Relaxed surfaces of AuWTa2 (P4/mmm)

Miller indices refer to the conventional cell with roughly a = 3.3 Å, c = 6.3 Å. A slab's termination, or an adsorbate's site, needn't be the most stable one. Unless it was free, the lattice is the bulk crystal's, which may come from another functional.

A (001) slab (4 Au, 8 Ta and 4 W atoms), relaxed in RPBE:
16
Lattice="3.3397 0 0 0 6.6794 0 0 0 27.6973" pbc="T T F"
Au 0 0 7.586
Ta 1.67 1.747 9.178
Ta 1.67 4.933 9.178
W 0 0 10.638
W 0 3.34 10.654
Ta 1.67 1.622 12.157
Ta 1.67 5.057 12.157
Au 0 3.34 13.783
Au 0 0 13.914
Ta 1.67 1.718 15.541
Ta 1.67 4.962 15.541
W 0 0 17.044
W 0 3.34 17.059
Ta 1.67 1.593 18.519
Ta 1.67 5.086 18.519
Au 0 3.34 20.111

A (001) slab with H added as an adsorbate (8 Au, 1 H, 16 Ta and 8 W atoms), relaxed in RPBE with the first 18 atoms held:
33
Lattice="6.6794 0 0 0 6.6794 0 0 0 27.6973" pbc="T T F"
Au 0 0 6.336
Au 3.34 0 6.336
Ta 1.67 1.747 7.928
Ta 5.01 1.747 7.928
Ta 1.67 4.933 7.928
Ta 5.01 4.933 7.928
W 0 0 9.388
W 3.34 0 9.388
W 0 3.34 9.404
W 3.34 3.34 9.404
Ta 1.67 1.622 10.907
Ta 5.01 1.622 10.907
Ta 1.67 5.057 10.907
Ta 5.01 5.057 10.907
Au 0 3.34 12.533
Au 3.34 3.34 12.533
Au 0 0 12.664
Au 3.34 0 12.664
Ta 1.67 1.726 14.279
Ta 5.01 1.721 14.306
Ta 1.67 4.954 14.279
Ta 5.01 4.958 14.306
W 0.007 0 15.776
W 3.332 0 15.776
W 0.006 3.34 15.81
W 3.334 3.34 15.81
Ta 1.67 1.661 17.253
Ta 1.67 5.018 17.253
Ta 5.01 1.459 17.351
Ta 5.01 5.22 17.351
H 5.01 0 18.622
Au 3.437 3.34 18.858
Au 6.582 3.34 18.858

A (001) slab with H added as an adsorbate (8 Au, 1 H, 16 Ta and 8 W atoms), relaxed in RPBE with the first 18 atoms held:
33
Lattice="6.6794 0 0 0 6.6794 0 0 0 27.6973" pbc="T T F"
Au 0 0 6.336
Au 3.34 0 6.336
Ta 1.67 1.747 7.928
Ta 5.01 1.747 7.928
Ta 1.67 4.933 7.928
Ta 5.01 4.933 7.928
W 0 0 9.388
W 3.34 0 9.388
W 0 3.34 9.404
W 3.34 3.34 9.404
Ta 1.67 1.622 10.907
Ta 5.01 1.622 10.907
Ta 1.67 5.057 10.907
Ta 5.01 5.057 10.907
Au 0 3.34 12.533
Au 3.34 3.34 12.533
Au 0 0 12.664
Au 3.34 0 12.664
Ta 1.644 1.699 14.28
Ta 5.039 1.688 14.286
Ta 1.644 4.98 14.28
Ta 5.039 4.991 14.286
W 0.012 0 15.824
W 3.326 0 15.775
W 3.344 3.34 15.752
W 6.677 3.34 15.795
Ta 4.915 1.58 17.276
Ta 1.763 1.756 17.261
Ta 1.763 4.923 17.261
Ta 4.915 5.1 17.276
H 6.113 0 17.73
Au 6.611 3.34 18.836
Au 3.467 3.34 19.037

A (001) slab with H added as an adsorbate (8 Au, 1 H, 16 Ta and 8 W atoms), relaxed in RPBE with the first 18 atoms held:
33
Lattice="6.6794 0 0 0 6.6794 0 0 0 27.6973" pbc="T T F"
Au 0 0 6.336
Au 3.34 0 6.336
Ta 1.67 1.747 7.928
Ta 5.01 1.747 7.928
Ta 1.67 4.933 7.928
Ta 5.01 4.933 7.928
W 0 0 9.388
W 3.34 0 9.388
W 0 3.34 9.404
W 3.34 3.34 9.404
Ta 1.67 1.622 10.907
Ta 5.01 1.622 10.907
Ta 1.67 5.057 10.907
Ta 5.01 5.057 10.907
Au 0 3.34 12.533
Au 3.34 3.34 12.533
Au 0 0 12.664
Au 3.34 0 12.664
Ta 1.659 1.715 14.278
Ta 5.021 1.715 14.278
Ta 1.659 4.964 14.278
Ta 5.021 4.964 14.278
W 0 0 15.785
W 3.34 0 15.771
W 0 3.34 15.795
W 3.34 3.34 15.796
Ta 1.72 1.602 17.264
Ta 4.959 1.602 17.264
Ta 1.72 5.077 17.264
Ta 4.959 5.077 17.264
H 0 0 17.702
Au 0 3.34 18.785
Au 3.34 3.34 18.9
